Relaxed crystal structures

Mn2CrO5 (P-1), relaxed in HSE06:
{"group": "P-1", "cell": {"a": 4.958, "b": 5.364, "c": 7.181, "alpha": 109.05, "beta": 91.95, "gamma": 116.22}, "sites": [["Mn", "2i", 0.3706, 0.7299, 0.2851], ["Mn", "2i", 0.3788, 0.7708, 0.7904], ["Cr", "1a", 0, 0, 0], ["Cr", "1b", 0, 0, 0.5], ["O", "2i", 0.0108, 0.3728, 0.1629], ["O", "2i", 0.2011, 0.9914, 0.249], ["O", "2i", 0.2729, 0.8656, 0.5791], ["O", "2i", 0.349, 0.4042, 0.6588], ["O", "2i", 0.4234, 0.1683, 0.9603]]}

Y2VO5 (Pnma), relaxed in HSE06:
{"group": "Pnma", "cell": {"a": 10.257, "b": 3.689, "c": 11.123}, "sites": [["Y", "4c", 0.1197, 0.25, 0.2253], ["Y", "4c", 0.138, 0.25, 0.5544], ["V", "4c", 0.17, 0.25, 0.8807], ["O", "4c", 0.4951, 0.25, 0.1061], ["O", "4c", 0.226, 0.25, 0.0413], ["O", "4c", 0.2577, 0.25, 0.7321], ["O", "4c", 0.5095, 0.25, 0.6512], ["O", "4c", 0.2696, 0.25, 0.3837]]}

Mn2VO5 (C2/c), relaxed in HSE06:
{"group": "C2/c", "cell": {"a": 7.671, "b": 8.271, "c": 7.11, "beta": 120.07}, "sites": [["Mn", "4a", 0, 0, 0], ["Mn", "4c", 0.25, 0.25, 0], ["V", "4e", 0, 0.3877, 0.25], ["O", "4e", 0, 0.9105, 0.25], ["O", "8f", 0.0151, 0.2661, 0.0708], ["O", "8f", 0.2097, 0.4892, 0.8631]]}
